Relaxed structures from a DFT study of Cu(acac)2 adsorbed on Al-terminated θ-CuAl2(001) precovered with 2.7 C2H5 per nm²

They can include metastable forms and reference structures, such as a clean host or a free molecule. Learned potentials proposed many of the starting structures, and made any amorphous part.

A slab (Al80C10Cu30H25), relaxed in rev-vdW-DF2 with the first 60 atoms held:
145
Lattice="13.5152 0 0 0 13.5152 0 0 0 25" pbc="T T F"
Al 2.275 0.068 6
Al 5.474 0.428 6
Al 13.447 2.275 6
Al 3.131 2.635 6
Al 7.681 2.771 6
Al 10.88 3.131 6
Al 5.338 4.978 6
Al 8.537 5.338 6
Al 13.087 5.474 6
Al 2.771 5.834 6
Al 10.744 7.681 6
Al 0.428 8.041 6
Al 4.978 8.177 6
Al 8.177 8.537 6
Al 2.635 10.384 6
Al 5.834 10.744 6
Al 10.384 10.88 6
Al 0.068 11.24 6
Al 8.041 13.087 6
Al 11.24 13.447 6
Cu 0 0 7.218
Cu 9.461 1.352 7.218
Cu 5.406 2.703 7.218
Cu 1.352 4.055 7.218
Cu 10.812 5.406 7.218
Cu 6.758 6.758 7.218
Cu 2.703 8.109 7.218
Cu 12.164 9.461 7.218
Cu 8.109 10.812 7.218
Cu 4.055 12.164 7.218
Al 3.987 0.924 8.435
Al 7.186 1.284 8.435
Al 11.736 1.419 8.435
Al 1.419 1.779 8.435
Al 9.393 3.627 8.435
Al 12.591 3.987 8.435
Al 3.627 4.122 8.435
Al 6.826 4.482 8.435
Al 1.284 6.33 8.435
Al 4.482 6.69 8.435
Al 9.033 6.826 8.435
Al 12.232 7.186 8.435
Al 6.69 9.033 8.435
Al 9.889 9.393 8.435
Al 0.924 9.529 8.435
Al 4.122 9.889 8.435
Al 12.096 11.736 8.435
Al 1.779 12.096 8.435
Al 6.33 12.232 8.435
Al 9.529 12.591 8.435
Cu 0 0 9.653
Cu 9.461 1.352 9.653
Cu 5.406 2.703 9.653
Cu 1.352 4.055 9.653
Cu 10.812 5.406 9.653
Cu 6.758 6.758 9.653
Cu 2.703 8.109 9.653
Cu 12.164 9.461 9.653
Cu 8.109 10.812 9.653
Cu 4.055 12.164 9.653
Al 8.501 5.265 10.743
Al 2.289 0.072 10.811
Al 5.497 0.443 10.802
Al 13.425 2.288 10.815
Al 3.138 2.604 10.799
Al 10.866 3.142 10.844
Al 2.786 5.833 10.8
Al 10.734 7.683 10.814
Al 4.996 8.222 10.752
Al 2.652 10.375 10.848
Al 5.846 10.743 10.822
Al 10.391 10.92 10.779
Al 0.093 11.226 10.815
Al 8.019 13.115 10.798
Al 11.229 13.454 10.814
Al 7.652 2.728 10.876
Al 5.373 4.972 10.877
Al 13.108 5.516 10.876
Al 0.411 7.995 10.873
Al 8.145 8.546 10.864
Cu 9.429 1.375 12.132
Cu 1.349 4.063 12.128
Cu 10.841 5.424 12.135
Cu 6.747 6.77 12.118
Cu 2.674 8.113 12.12
Cu 12.166 9.433 12.136
Cu 8.064 10.814 12.131
Cu 4.08 12.145 12.126
Cu 0 13.514 12.125
Cu 5.465 2.717 12.192
Al 9.164 3.745 12.997
Al 3.67 4.176 13.001
Al 4.498 6.739 13.041
Al 8.987 6.811 13.016
Al 9.832 9.386 12.997
Al 4.362 9.799 13.014
Al 6.399 12.463 12.999
Al 4.008 0.912 13.106
Al 11.718 1.427 13.105
Al 1.507 1.747 13.064
Al 12.565 3.898 13.075
Al 0.945 9.619 13.074
Al 12.022 11.753 13.065
Al 1.802 12.091 13.104
Al 9.533 12.603 13.078
Al 1.742 6.181 13.407
Al 7.297 1.525 13.539
Al 11.681 7.373 13.495
Al 6.899 8.951 13.536
Al 6.601 4.632 13.562
C 1.458 6.148 15.389
C 7.516 1.501 15.547
C 6.312 4.96 15.537
C 11.726 7.413 15.504
C 7.266 8.923 15.525
H 0.399 5.951 15.61
H 8.563 1.186 15.713
H 1.998 5.24 15.716
H 6.239 6.055 15.668
H 7.963 9.756 15.732
H 4.173 4.625 15.835
H 7.81 7.998 15.784
H 1.46 8.3 15.835
H 11.12 8.301 15.762
H 7.441 2.523 15.945
H 11.719 5.258 15.937
H 10.108 5.986 15.887
H 12.743 7.634 15.863
H 7.265 4.669 16.017
H 3.044 7.533 15.985
H 6.685 13.031 15.975
H 5.502 0.826 16.109
H 5.159 3.175 16.091
C 5.138 4.267 16.233
C 11.154 6.171 16.191
C 1.967 7.372 16.153
H 5.306 8.226 16.22
H 5.457 9.988 16.163
C 6.559 0.566 16.292
C 6.008 9.06 16.389
H 1.815 7.276 17.242
H 5.126 4.457 17.32
H 11.162 6.265 17.29
H 6.714 0.598 17.384
H 6.244 9.071 17.467
